Relaxed structures from a DFT study of Pb on Ga's site in GaAlAs2 (P-4m2)

They can include metastable forms and reference structures, such as a clean host or a free molecule. Learned potentials proposed many of the starting structures, and made any amorphous part.

A periodic cell (Al12As24Ga11Pb, charge +1), relaxed in r2SCAN:
48
Lattice="-4.0142 -8.0284 -5.6691 4.0142 -8.0284 5.6691 -8.0284 4.0142 5.6691" pbc="T T T"
Al -6.065 -6.017 -2.794
As -2.016 -12.055 -1.417
As -6.014 -8.03 -1.416
As -2.002 -8.026 -1.419
As -5.997 -3.999 -1.418
As -2.002 -4.001 -1.412
Ga -4.004 -8.021 0
Ga -7.963 -4.011 0.038
Ga -4.003 -4.022 0.009
As -3.998 -10.031 1.401
As -0.022 -10.022 1.403
As -8.017 -6.03 1.42
As -4.015 -6.024 1.42
As -0.021 -6.036 1.409
As -8.019 -1.993 1.418
As -4.019 -2.016 1.42
As 0.007 -13.891 1.547
As 0.004 -2.17 1.55
Al -6.009 -9.985 2.786
Al -2.012 -10.031 2.834
Al -6.015 -6.017 2.834
Al -2.017 -6.021 2.832
Al -6.019 -2.008 2.838
Al -9.98 -6.026 2.876
Al -9.978 -2 2.876
Al -2.055 -2.016 2.877
As -5.83 -12.038 4.115
As 1.827 -8.033 4.106
As -6.033 -8.023 4.24
As -2.039 -8.027 4.235
As -6.022 -4.014 4.238
As -6.014 -0.002 4.244
As -2.021 -4.031 4.254
Ga -8.035 -7.984 5.647
Ga -4.031 -8.026 5.659
Ga -0.064 -8.044 5.68
Ga -8.019 -4.011 5.657
Ga -4.027 -4.022 5.665
Ga -0.014 -4.008 5.661
Ga -8.02 -0.047 5.651
Ga -4.011 0 5.665
As -4.016 -6.025 7.081
As 0.014 -6.027 7.063
As -4.014 -2.012 7.075
Al -6.035 -6.07 8.451
Al -1.993 -6.067 8.458
Al -6.032 -1.963 8.451
Pb -4.011 -4.016 11.318

A periodic cell (Al12As24Ga11Pb, charge -1), relaxed in r2SCAN:
48
Lattice="-4.0142 -8.0284 -5.6691 4.0142 -8.0284 5.6691 -8.0284 4.0142 5.6691" pbc="T T T"
Al -2.037 -10.097 -2.785
Al -6.095 -5.963 -2.79
Al -2.033 -5.937 -2.801
As -1.997 -8.007 -1.493
As -2.009 -12.078 -1.382
As -6.049 -8.008 -1.434
As -5.975 -3.974 -1.383
As -1.979 -3.984 -1.364
Ga -3.984 -7.987 -0.068
Ga -0.024 -12.007 0.027
Ga -0.014 -8.036 -0.013
Ga -7.971 -3.985 -0.014
Ga -3.985 -4.008 0.029
Pb -11.674 -4.061 0.091
Ga -0.009 -4.074 0.057
As -3.989 -9.969 1.338
As -0.007 -10.014 1.408
As -0.015 -6.073 1.428
As -8.092 -6.01 1.405
As -4.034 -6.023 1.418
As -8.088 -1.984 1.411
As -4.049 -2.002 1.427
As -0.063 -13.794 1.603
As -0.091 -2.32 1.672
Al -5.994 -9.96 2.725
Al -2.021 -10.032 2.814
Al 1.988 -10.049 2.834
Al -6.063 -6.013 2.814
Al -2.028 -6.019 2.84
Al 1.99 -6.04 2.848
Al -6.068 -1.991 2.821
Al -2.104 -2.047 2.914
As -5.541 -12.025 3.796
As 2.028 -8.056 4.199
As -6.061 -8.024 4.227
As -2.009 -8.038 4.229
As -6.044 -4.007 4.224
As -6.063 0.014 4.244
As -2.079 -4.045 4.304
Ga 0.056 -8.061 5.616
Ga -4.028 -8.032 5.625
Ga -4.062 -4.038 5.709
Ga -0.032 -4.018 5.683
Ga -4.044 0.005 5.654
As 0.012 -6.08 7.029
As -4.053 -6.063 7.082
As -4.046 -1.995 7.08
Al -1.991 -6.076 8.405

A periodic cell (Al12As24Ga11Pb, atomic moments summing to 0.5 μB), relaxed in r2SCAN:
48
Lattice="-4.0142 -8.0284 -5.6691 4.0142 -8.0284 5.6691 -8.0284 4.0142 5.6691" pbc="T T T"
Al -1.974 -10.067 -2.782
Al -6.07 -5.992 -2.791
As -2.013 -12.077 -1.405
As -6.015 -8.024 -1.43
As -1.986 -8.015 -1.45
As -5.992 -3.991 -1.396
As -1.985 -3.977 -1.387
Ga -0.021 -12.015 -0.004
Ga -3.985 -8.009 -0.032
Pb -11.967 -4.021 0.008
Ga -7.969 -4.001 0.027
Ga -3.991 -4.014 0.017
As -3.993 -10.009 1.377
As -0.025 -10.026 1.389
As -8.039 -6.028 1.419
As -4.02 -6.025 1.417
As -0.025 -6.039 1.4
As -8.04 -1.984 1.421
As -4.025 -2.007 1.423
As -0.007 -13.83 1.594
As -0.014 -2.236 1.606
Al 1.975 -10.072 2.787
Al -5.995 -9.986 2.768
Al -2.013 -10.038 2.827
Al -6.028 -6.019 2.83
Al -2.018 -6.019 2.832
Al -6.029 -2.003 2.834
Al -9.998 -1.957 2.884
Al -2.061 -2.036 2.887
As -5.749 -12.037 4.03
As 1.844 -8.041 4.097
As -6.049 -8.029 4.237
As -2.044 -8.033 4.228
As -6.019 -4.013 4.235
As -6.02 0.004 4.243
As -2.044 -4.038 4.276
Ga -0.036 -8.053 5.641
Ga -4.039 -8.026 5.646
Ga -8.018 -4.013 5.66
Ga -4.035 -4.034 5.694
Ga -0.018 -4.012 5.667
Ga -8.017 -0.037 5.675
Ga -4.01 0 5.659
As 0.02 -6.049 7.045
As -4.027 -6.046 7.093
As -4.024 -2.005 7.082
Al -1.977 -6.065 8.441
Al -6.049 -1.987 8.46

A periodic cell (Al12As24Ga11Pb, charge -1), relaxed in r2SCAN:
48
Lattice="-4.0142 -8.0284 -5.6691 4.0142 -8.0284 5.6691 -8.0284 4.0142 5.6691" pbc="T T T"
Al -1.98 -10.079 -2.762
Al -6.041 -5.925 -2.799
Al -1.993 -5.924 -2.798
As -1.973 -7.988 -1.484
As -1.961 -12.059 -1.36
As -6.018 -7.964 -1.43
As -1.973 -3.959 -1.366
As -5.976 -3.934 -1.394
Ga -3.96 -7.956 -0.054
Ga -4.015 -12.005 0.008
Ga 0.017 -12.013 0.038
Ga -8.027 -7.989 -0.001
Ga -3.981 -3.97 0.027
Ga -7.98 -3.946 -0.031
Pb -11.785 -4.19 0.197
As 0.017 -10.009 1.408
As -3.967 -9.943 1.354
As 0.015 -6.06 1.411
As -8.06 -5.968 1.405
As -4.004 -5.982 1.418
As -8.049 -1.952 1.415
As -4.022 -1.955 1.419
As -0.008 -13.825 1.577
As -0.06 -2.54 1.839
Al -5.968 -9.928 2.742
Al -1.991 -9.984 2.816
Al 1.995 -10.019 2.845
Al -6.031 -5.973 2.817
Al -1.989 -5.957 2.834
Al 2.008 -6.003 2.85
Al -6.031 -1.956 2.823
Al -2.097 -2.002 2.927
As -5.715 -11.966 3.942
As -6.029 -7.98 4.232
As -2.002 -7.981 4.226
As 2.005 -8.02 4.202
As -6.018 -3.971 4.23
As -6.017 0.058 4.234
As -2.071 -4.002 4.326
Ga -4.009 -7.985 5.643
Ga 0.038 -8.005 5.617
Ga -8.013 -4.018 5.665
Ga -4.048 -4.014 5.733
Ga -8.007 -0.053 5.682
As 0.04 -6.021 7.048
As -4.031 -6.027 7.116
As -4.023 -1.96 7.093
Al -1.955 -6.001 8.426

A periodic cell (Al12As24Ga11Pb, charge -1), relaxed in r2SCAN:
48
Lattice="-4.0142 -8.0284 -5.6691 4.0142 -8.0284 5.6691 -8.0284 4.0142 5.6691" pbc="T T T"
Al -5.978 -6.009 -2.814
As -2.008 -12.133 -1.468
As -1.987 -8.057 -1.456
As -5.988 -8.057 -1.448
As -5.975 -4.015 -1.404
As -1.981 -3.981 -1.435
Ga -0.039 -12.116 -0.051
Ga -3.979 -8.053 -0.022
Ga -7.99 -4.025 -0.002
Ga -3.966 -4.03 0.006
As -0.043 -10.13 1.307
As -0.03 -6.02 1.294
As -3.972 -10.066 1.375
As -8.002 -6.053 1.399
As -3.984 -6.052 1.411
As -8.019 -2.027 1.429
As -3.981 -2.039 1.446
As 0.042 -13.953 1.511
As 0.043 -2.19 1.521
Al -5.965 -10.067 2.79
Al -1.975 -10.053 2.824
Al -9.991 -6.083 2.845
Al -6 -6.058 2.816
Al -1.964 -6.075 2.823
Al -6.001 -2.031 2.829
Al -1.968 -2.08 2.862
Al -10.002 -1.997 2.862
As 1.169 -8.057 3.654
As -5.872 -12.064 4.152
As -6.056 -8.072 4.214
As -6.014 -4.048 4.221
As -5.994 -0.013 4.215
As -2.113 -8.062 4.264
As -2.011 -4.079 4.259
Pb 3.669 -8.069 5.442
Ga -8.022 -4.065 5.648
Ga 0.02 -4.064 5.644
Ga -8.014 -0.008 5.623
Ga -3.985 -0.033 5.641
Ga -4.088 -8.056 5.665
Ga -0.099 -8.074 5.693
Ga -4.019 -4.063 5.669
As -4.012 -6.058 7.103
As 0.054 -6.06 7.077
As -3.994 -2.04 7.071
Al -6.088 -6.092 8.392
Al -6.071 -2 8.373
Al -1.947 -6.038 8.468

A periodic cell (Al24As48Ga23Pb, charge +1), relaxed in r2SCAN:
96
Lattice="8.0284 0 -11.3381 4.0142 12.0426 -5.6691 8.0284 4.0142 11.3381" pbc="T T T"
As 10.034 12.041 -12.753
As 14.044 12.041 -12.76
As 10.033 8.012 -12.743
Ga 12.047 8.03 -11.329
Ga 12.041 12.04 -11.332
As 8.026 6.047 -9.906
As 12.045 6.021 -9.915
As 8.045 10.032 -9.934
As 12.044 10.036 -9.914
As 16.04 14.04 -9.935
As 8.029 2.186 -9.8
Al 10.082 2.027 -8.457
Al 10.042 6.027 -8.505
Al 10.04 10.035 -8.505
Al 14.054 10.035 -8.508
Al 14.046 14.045 -8.506
As 6.206 12.044 -7.203
As 6.017 4.033 -7.076
As 10.044 4.037 -7.069
As 6.029 8.027 -7.09
As 10.034 8.032 -7.097
As 14.046 8.031 -7.097
As 10.076 12.044 -7.097
As 14.055 12.041 -7.096
Ga 8.029 4.011 -5.66
Ga 12.053 4.022 -5.66
Ga 8.038 8.024 -5.67
Ga 12.039 8.042 -5.683
Ga 12.067 12.045 -5.66
Ga 16.049 12.032 -5.672
Ga 8.113 12.042 -5.64
As 4.032 2.01 -4.267
As 12.025 6.04 -4.261
As 8.027 2.004 -4.248
As 4.011 5.995 -4.237
As 8.028 6.021 -4.247
As 8.035 10.028 -4.245
As 12.047 10.036 -4.248
As 16.055 10.033 -4.247
As 16.05 14.04 -4.249
As 12.043 14.051 -4.246
As 4.014 9.853 -4.132
Al 14.035 6.072 -2.878
Al 6.024 2.011 -2.834
Al 6.025 6.017 -2.834
Al 10.03 6.028 -2.833
Al 6.067 10.013 -2.79
Al 10.045 10.034 -2.834
Al 14.049 10.042 -2.838
Al 18.057 10.036 -2.837
Al 14.043 14.049 -2.833
Al 18.017 14.033 -2.793
Al 10.043 14.05 -2.83
As 13.87 4.016 -1.539
As 2.012 4.017 -1.421
As 6.013 4.014 -1.422
As 10.001 4.014 -1.431
As 6.033 8.007 -1.4
As 10.031 8.031 -1.421
As 14.042 8.037 -1.42
As 10.035 12.041 -1.427
As 14.043 12.044 -1.423
Pb 0.001 -0.001 0
Ga 4.016 4.018 0.003
Ga 8.009 4.014 0.004
Ga 11.967 4.013 0.025
Ga 8.039 8.02 0.018
Ga 12.031 8.033 -0.002
Ga 16.055 8.101 -0.028
Ga 8.029 12.033 -0.011
Ga 12.037 12.033 -0.005
Ga 16.048 12.045 -0.007
As 4.02 2.012 1.425
As 8.026 6.014 1.429
As 12.036 6.026 1.423
As 8.03 10.035 1.419
As 12.039 10.033 1.421
As 12.043 14.05 1.41
Al 6.021 6.022 2.837
Al 10.028 6.02 2.838
Al 10.032 10.029 2.83
Al 14.042 10.037 2.831
Al 10.023 14.002 2.79
Al 14.063 14.007 2.79
Al 14.003 6.035 2.878
As 6.02 4.015 4.247
As 10.033 4.013 4.245
As 10.028 8.027 4.245
As 10.028 12.035 4.246
Ga 12.041 11.969 5.638
Ga 8.026 4.017 5.658
Ga 12.031 4.011 5.664
Ga 8.02 8.035 5.662
Ga 12.034 8.029 5.661
As 8.028 6.022 7.083
Al 10.051 6.065 8.458

A periodic cell (Al24As48Ga23Pb, charge -1), relaxed in r2SCAN:
96
Lattice="8.0284 0 -11.3381 4.0142 12.0426 -5.6691 8.0284 4.0142 11.3381" pbc="T T T"
Al 10.027 9.99 -14.115
As 10.048 12.045 -12.768
As 14.04 12.028 -12.779
As 10.03 7.99 -12.727
Ga 8.036 4.066 -11.308
Ga 8.048 8.013 -11.33
Ga 12.061 8.02 -11.332
Ga 8.056 12.039 -11.329
Ga 12.047 12.042 -11.339
As 8.07 10.014 -9.955
As 12.056 6.014 -9.902
As 8.035 6.056 -9.891
As 12.067 10.033 -9.915
As 16.045 14.013 -9.947
As 8.046 2.228 -9.75
Al 6.025 2.047 -8.466
Al 10.063 2.041 -8.46
Al 6.035 6.036 -8.491
Al 10.046 6.023 -8.492
Al 6.091 10.023 -8.543
Al 10.051 10.05 -8.514
Al 14.076 10.04 -8.502
Al 14.064 14.049 -8.499
As 6.37 12.053 -7.299
As 6.024 4.048 -7.072
As 10.082 4.036 -7.05
As 6.029 8.046 -7.081
As 10.028 8.049 -7.107
As 14.06 8.037 -7.087
As 10.13 12.041 -7.077
As 14.107 12.044 -7.081
Ga 4.038 4.01 -5.675
Ga 8.046 4.019 -5.667
Ga 8.036 8.034 -5.664
Ga 12.029 8.05 -5.697
Pb 4.047 11.989 -5.698
Ga 8.135 12.046 -5.666
Ga 12.113 12.041 -5.657
Ga 16.102 12.05 -5.655
Ga 12.067 4.03 -5.627
Ga 4.036 7.954 -5.638
As 4.058 2.023 -4.286
As 12.035 6.074 -4.265
As 8.041 2.008 -4.244
As 4.023 5.965 -4.231
As 8.036 6.024 -4.238
As 8.045 10.038 -4.238
As 12.062 10.035 -4.242
As 16.068 10.038 -4.236
As 12.056 14.044 -4.227
As 16.073 14.059 -4.234
As 4.029 9.731 -4.014
Al 2.075 2.034 -2.875
Al 14.018 6.057 -2.859
Al 6.032 2 -2.83
Al 2.021 6.014 -2.826
Al 6.029 6.016 -2.82
Al 10.045 6.027 -2.825
Al 6.059 9.975 -2.781
Al 10.053 10.031 -2.828
Al 14.06 10.04 -2.819
Al 10.049 14.051 -2.817
Al 14.065 14.052 -2.821
As 13.757 4.026 -1.611
As 1.997 4.01 -1.415
As 6 4.005 -1.414
As 9.973 4.015 -1.415
As 6.079 7.992 -1.363
As 10.056 8.028 -1.403
As 14.069 8.037 -1.405
As 10.05 12.037 -1.412
As 14.059 12.046 -1.411
Ga 3.999 4.008 0.007
Ga 7.991 3.999 0.012
Ga 11.967 4.02 -0.001
Ga 8.066 7.99 0.049
Ga 12.062 8.028 0.016
Ga 8.013 12.022 -0.028
Ga 12.056 12.052 0.017
As 4.029 2.006 1.437
As 12.053 6.02 1.439
As 8.05 10.031 1.423
As 12.053 10.04 1.435
As 12.057 14.059 1.447
As 8.046 5.99 1.461
Al 10.045 10.043 2.848
Al 10.001 14.036 2.803
Al 6.032 6.016 2.856
Al 10.053 6.016 2.86
As 6.039 4.013 4.275
As 10.058 4.012 4.27
As 10.043 8.033 4.254
As 10.073 12.051 4.258
Ga 8.05 4.022 5.691
Ga 8.039 8.028 5.68
As 8.043 6.029 7.116

A periodic cell (Al24As48Ga23Pb, atomic moments summing to 0.5 μB), relaxed in r2SCAN:
96
Lattice="8.0284 0 -11.3381 4.0142 12.0426 -5.6691 8.0284 4.0142 11.3381" pbc="T T T"
Al 10.008 10.003 -14.128
As 10.041 12.042 -12.764
As 14.04 12.036 -12.774
As 10.028 8.001 -12.736
Ga 8.029 8.026 -11.34
Ga 12.05 8.024 -11.331
Ga 8.033 12.04 -11.343
Ga 12.043 12.044 -11.339
As 12.046 6.017 -9.909
As 8.026 6.056 -9.904
As 8.056 10.027 -9.948
As 12.055 10.036 -9.919
As 16.041 14.025 -9.944
As 8.033 2.232 -9.756
Al 5.994 2.039 -8.46
Al 10.07 2.043 -8.454
Al 6.024 6.031 -8.498
Al 10.039 6.028 -8.5
Al 6.06 10.008 -8.548
Al 10.045 10.043 -8.513
Al 14.061 10.04 -8.504
Al 14.053 14.049 -8.504
As 6.276 12.043 -7.247
As 6.016 4.044 -7.069
As 10.067 4.044 -7.055
As 6.026 8.038 -7.085
As 10.029 8.043 -7.102
As 14.049 8.033 -7.094
As 10.097 12.045 -7.092
As 14.076 12.046 -7.087
Ga 8.037 4.019 -5.664
Ga 4.021 7.952 -5.67
Ga 8.034 8.03 -5.668
Ga 12.032 8.052 -5.689
Pb 4.025 12.036 -5.669
Ga 8.12 12.045 -5.655
Ga 12.082 12.047 -5.661
Ga 16.076 12.039 -5.666
Ga 12.063 4.03 -5.638
As 4.042 2.015 -4.277
As 12.03 6.062 -4.263
As 8.033 2.009 -4.249
As 4.013 5.979 -4.234
As 8.028 6.026 -4.243
As 8.034 10.034 -4.243
As 12.052 10.04 -4.245
As 16.061 10.035 -4.243
As 16.061 14.048 -4.246
As 12.051 14.051 -4.238
As 4.019 9.794 -4.083
Al 2.046 2.036 -2.877
Al 14.027 6.061 -2.869
Al 6.028 2.01 -2.835
Al 2.008 6.015 -2.83
Al 6.024 6.019 -2.827
Al 10.034 6.028 -2.832
Al 6.057 9.993 -2.787
Al 10.044 10.035 -2.835
Al 14.053 10.039 -2.831
Al 14.055 14.049 -2.829
As 13.818 4.016 -1.581
As 2.002 4.01 -1.418
As 6.003 4.012 -1.419
As 9.985 4.016 -1.424
As 6.055 8 -1.379
As 10.039 8.03 -1.417
As 14.051 8.036 -1.413
As 10.037 12.043 -1.427
As 14.047 12.043 -1.419
Ga 4.004 4.013 0.005
Ga 7.998 4.01 0.005
Ga 11.972 4.014 0.004
Ga 8.052 8.01 0.035
Ga 12.04 8.031 0.003
Ga 16.054 8.093 0
Ga 8.018 12.029 -0.024
Ga 12.04 12.039 0
As 4.019 2.01 1.43
As 8.036 6.004 1.443
As 12.046 6.021 1.423
As 8.035 10.037 1.422
As 12.047 10.035 1.427
As 12.049 14.05 1.423
Al 6.029 2.011 2.839
Al 6.024 6.019 2.844
Al 10.043 6.019 2.845
Al 10.038 10.035 2.835
Al 10.011 14.016 2.792
As 10.033 8.03 4.248
As 10.05 12.041 4.249
As 6.027 4.015 4.258
As 10.041 4.013 4.253
Ga 8.035 4.017 5.672
Ga 8.026 8.031 5.668
Ga 12.045 8.027 5.663
As 8.034 6.024 7.095

A periodic cell (Al12As24Ga11Pb, charge -1), relaxed in r2SCAN:
48
Lattice="-4.0142 -8.0284 -5.6691 4.0142 -8.0284 5.6691 -8.0284 4.0142 5.6691" pbc="T T T"
Al -5.924 -6.025 -2.887
Al -2.055 -5.996 -2.883
Al -1.972 -10.039 -2.767
As -1.989 -7.985 -1.45
As -1.981 -12.051 -1.404
As -6.031 -7.997 -1.414
As -5.941 -4.011 -1.444
As -1.995 -4 -1.429
Ga -0.013 -12.213 0.049
Ga -0.016 -8.114 -0.006
Ga -8.02 -7.987 0.022
Ga -3.987 -7.991 -0.043
Ga -3.976 -3.994 0.006
Ga -7.906 -3.947 0.01
Ga -0.021 -4.148 0.058
As 0.032 -14.269 1.328
As -0.037 -10.138 1.371
As -3.979 -9.983 1.357
As -0.042 -6.134 1.418
As -8.032 -5.966 1.426
As -4.021 -6.004 1.423
As -8.01 -1.957 1.447
As -4.023 -1.984 1.438
As -0.034 -2.331 1.741
Al -2.01 -10.03 2.828
Al 1.925 -10.009 2.808
Al -5.957 -9.899 2.778
Al -6.029 -5.966 2.848
Al 1.963 -5.962 2.799
Al -2.032 -6.024 2.856
Al -2.076 -2.022 2.934
Al -6.02 -1.938 2.871
As -5.696 -11.872 4.086
As 1.712 -7.953 4.104
As -6.043 -7.963 4.26
As -2.081 -8.028 4.255
As -6.027 -3.965 4.264
As -2.059 -4.038 4.299
As -6.018 0.079 4.28
Pb -7.998 3.048 5.042
Ga -4.049 -7.985 5.695
Ga -0.091 -8.005 5.685
Ga -4.04 -4.006 5.72
Ga 0.003 -4.006 5.653
As 0.046 -6.016 7.074
As -4.013 -1.968 7.113
As -4.009 -5.978 7.151
Al -1.916 -5.931 8.497

A periodic cell (Al12As24Ga11Pb, charge +1), relaxed in HSE06:
48
Lattice="-4.0142 -8.0284 -5.6691 4.0142 -8.0284 5.6691 -8.0284 4.0142 5.6691" pbc="T T T"
Al -6.057 -6.017 -2.799
As -2.015 -12.055 -1.42
As -6.018 -8.029 -1.42
As -2 -8.025 -1.422
As -5.999 -4.003 -1.418
As -2.002 -4.003 -1.414
Ga -8.024 -8.03 0.001
Ga -4.005 -8.018 -0.004
Ga -7.97 -4.007 0.033
Ga -4.003 -4.022 0.01
As -4.002 -10.028 1.398
As -0.017 -10.028 1.406
As -8.021 -6.024 1.417
As -4.014 -6.024 1.421
As -0.017 -6.031 1.405
As -8.022 -1.997 1.423
As -4.014 -2.011 1.417
As 0.008 -13.909 1.524
As 0.006 -2.15 1.531
Al -6.009 -9.991 2.791
Al -2.014 -10.034 2.831
Al -6.016 -6.018 2.833
Al -2.014 -6.02 2.832
Al -6.016 -2.008 2.836
Al -9.985 -6.025 2.871
Al -9.986 -2 2.872
Al -2.048 -2.015 2.872
As -5.862 -12.041 4.134
As 1.851 -8.034 4.124
As -6.028 -8.026 4.241
As -2.039 -8.029 4.234
As -6.024 -4.014 4.238
As -6.012 -0.001 4.244
As -2.019 -4.027 4.253
Ga -8.034 -7.985 5.645
Ga -8.02 -0.041 5.648
Ga -4.029 -8.029 5.665
Ga -0.06 -8.04 5.678
Ga -8.02 -4.015 5.663
Ga -4.026 -4.02 5.665
Ga -0.011 -4.011 5.665
As -4.016 -6.023 7.082
As 0.014 -6.029 7.068
As -4.014 -2.014 7.081
Al -6.032 -6.067 8.456
Al -1.995 -6.064 8.462
Al -6.033 -1.968 8.455
Pb -4.017 -4.019 11.327

A periodic cell (Al12As24Ga11Pb, net moment 1 μB), relaxed in HSE06:
48
Lattice="-4.0142 -8.0284 -5.6691 4.0142 -8.0284 5.6691 -8.0284 4.0142 5.6691" pbc="T T T"
Al -1.977 -10.066 -2.788
Al -6.059 -5.991 -2.795
Al -1.976 -5.975 -2.788
As -2.007 -12.075 -1.408
As -6.022 -8.023 -1.43
As -1.991 -8.018 -1.449
As -5.994 -3.991 -1.396
As -1.982 -3.981 -1.393
Ga -0.017 -12.011 -0.004
Ga -3.991 -8.006 -0.033
Pb -11.981 -4.024 0.015
Ga -7.975 -3.996 0.021
Ga -3.989 -4.013 0.013
As -3.992 -10.008 1.37
As -0.02 -10.028 1.393
As -8.037 -6.02 1.416
As -4.017 -6.023 1.417
As -0.021 -6.036 1.396
As -8.038 -1.99 1.427
As -4.018 -2.005 1.42
As -0.003 -13.835 1.582
As -0.012 -2.228 1.598
Al -5.99 -9.993 2.769
Al -2.014 -10.037 2.824
Al -6.027 -6.021 2.829
Al -2.014 -6.023 2.832
Al 1.978 -6.004 2.794
Al -6.024 -2.002 2.834
Al -2.054 -2.036 2.886
As -5.769 -12.039 4.041
As 1.846 -8.04 4.103
As -6.044 -8.031 4.235
As -2.048 -8.035 4.232
As -6.028 -4.014 4.236
As -6.018 0.005 4.245
As -2.041 -4.04 4.275
Ga -0.037 -8.049 5.641
Ga -4.04 -8.029 5.654
Ga -8.026 -4.016 5.665
Ga -4.038 -4.031 5.687
Ga -0.012 -4.017 5.667
Ga -8.018 -0.032 5.675
Ga -4.011 -0.002 5.667
As 0.022 -6.052 7.051
As -4.026 -6.04 7.091
As -4.022 -2.01 7.087
Al -1.977 -6.063 8.444
Al -6.05 -6.054 8.461

A periodic cell (Al12As24Ga11Pb, charge -1), relaxed in HSE06:
48
Lattice="-4.0142 -8.0284 -5.6691 4.0142 -8.0284 5.6691 -8.0284 4.0142 5.6691" pbc="T T T"
Al -2.035 -10.092 -2.787
Al -6.096 -5.96 -2.793
Al -2.028 -5.941 -2.806
As -1.991 -8.004 -1.491
As -2.014 -12.083 -1.39
As -6.038 -8.005 -1.438
As -5.988 -3.981 -1.37
As -1.98 -3.982 -1.372
Ga -3.98 -7.987 -0.068
Ga -0.031 -12.013 0.025
Ga -0.012 -8.033 -0.008
Ga -0.011 -4.064 0.049
Ga -7.99 -3.983 -0.005
Ga -3.986 -4.005 0.026
Pb -11.673 -4.06 0.071
As -3.99 -9.965 1.347
As -0.008 -10.017 1.405
As -0.013 -6.062 1.424
As -8.086 -6.013 1.409
As -4.032 -6.022 1.415
As -8.08 -1.975 1.412
As -4.044 -1.999 1.427
As -0.061 -13.81 1.598
As -0.087 -2.306 1.666
Al -5.998 -9.963 2.73
Al -2.02 -10.043 2.819
Al 1.984 -10.043 2.835
Al -6.059 -6.01 2.815
Al -2.026 -6.018 2.839
Al 1.989 -6.047 2.844
Al -6.062 -1.995 2.824
Al -2.099 -2.049 2.916
As -5.553 -12.025 3.81
As 2.027 -8.054 4.205
As -6.069 -8.021 4.226
As -2.017 -8.04 4.224
As -6.038 -4.008 4.232
As -6.057 0.008 4.245
As -2.073 -4.046 4.308
Ga 0.046 -8.065 5.606
Ga -4.036 -8.029 5.619
Ga -4.06 -4.046 5.715
Ga -0.027 -4.015 5.691
Ga -4.035 0.008 5.65
As 0.01 -6.086 7.025
As -4.052 -6.07 7.091
As -4.048 -1.995 7.075
Al -1.987 -6.076 8.412

A periodic cell (Al12As24Ga11Pb, charge +1), relaxed in DD-RSH-CAM:
48
Lattice="-4.0142 -8.0284 -5.6691 4.0142 -8.0284 5.6691 -8.0284 4.0142 5.6691" pbc="T T T"
Al -6.059 -6.018 -2.8
As -2.014 -12.055 -1.425
As -6.016 -8.028 -1.424
As -2.002 -8.025 -1.428
As -6.003 -4.003 -1.425
As -2 -4.003 -1.42
Ga -8.024 -8.029 -0.001
Ga -4.005 -8.021 -0.002
Ga -7.972 -4.009 0.035
Ga -4.004 -4.021 0.007
As -4.003 -10.03 1.408
As -0.017 -10.027 1.408
As -8.021 -6.027 1.425
As -4.014 -6.022 1.423
As -0.017 -6.031 1.413
As -8.022 -1.994 1.424
As -4.014 -2.014 1.424
As 0.008 -13.918 1.53
As 0.006 -2.143 1.532
Al -6.012 -9.992 2.793
Al -2.011 -10.033 2.832
Al -6.015 -6.018 2.833
Al -2.015 -6.021 2.833
Al -6.018 -2.008 2.836
Al -9.987 -6.023 2.871
Al -9.985 -2 2.871
Al -2.047 -2.013 2.871
As -5.865 -12.04 4.132
As 1.855 -8.034 4.12
As -6.031 -8.026 4.235
As -2.035 -8.029 4.23
As -6.023 -4.014 4.233
As -2.021 -4.026 4.246
As -6.013 -0.001 4.238
Ga -8.034 -7.991 5.647
Ga -8.02 -0.04 5.65
Ga -4.028 -8.026 5.662
Ga -0.056 -8.041 5.68
Ga -8.021 -4.013 5.662
Ga -4.026 -4.022 5.666
Ga -0.012 -4.008 5.663
As -4.015 -6.024 7.09
As 0.014 -6.027 7.071
As -4.015 -2.012 7.084
Al -6.033 -6.066 8.457
Al -1.994 -6.062 8.464
Al -6.031 -1.968 8.457
Pb -4.016 -4.017 11.324

A periodic cell (Al12As24Ga11Pb, net moment 1 μB), relaxed in DD-RSH-CAM:
48
Lattice="-4.0142 -8.0284 -5.6691 4.0142 -8.0284 5.6691 -8.0284 4.0142 5.6691" pbc="T T T"
Al -1.979 -10.064 -2.789
Al -6.064 -5.993 -2.795
Al -1.975 -5.977 -2.79
As -1.99 -8.017 -1.455
As -2.008 -12.073 -1.414
As -6.019 -8.022 -1.434
As -5.999 -3.992 -1.402
As -1.983 -3.982 -1.398
Ga -0.017 -12.017 -0.004
Ga -3.989 -8.008 -0.031
Pb -11.973 -4.023 0.016
Ga -7.979 -3.998 0.024
Ga -3.992 -4.013 0.012
As -3.993 -10.009 1.38
As -0.019 -10.028 1.395
As -8.037 -6.023 1.424
As -4.017 -6.021 1.42
As -0.021 -6.035 1.404
As -8.039 -1.987 1.429
As -4.02 -2.007 1.427
As -0.006 -13.844 1.586
As -0.015 -2.222 1.6
Al 1.978 -10.068 2.794
Al -5.995 -9.992 2.769
Al -2.011 -10.038 2.825
Al -6.026 -6.02 2.829
Al -2.016 -6.022 2.832
Al -6.026 -2.003 2.834
Al -2.056 -2.033 2.886
As -5.773 -12.038 4.036
As 1.86 -8.039 4.104
As -6.046 -8.03 4.229
As -2.042 -8.034 4.227
As -6.025 -4.014 4.231
As -6.02 0.005 4.238
As -2.043 -4.038 4.269
Ga -0.03 -8.051 5.643
Ga -4.039 -8.027 5.651
Ga -8.025 -4.014 5.664
Ga -4.037 -4.033 5.69
Ga -0.014 -4.014 5.666
Ga -8.018 -0.031 5.674
Ga -4.011 -0.001 5.664
As -4.027 -6.043 7.099
As 0.021 -6.049 7.053
As -4.023 -2.007 7.088
Al -1.978 -6.062 8.445
Al -6.047 -1.989 8.464
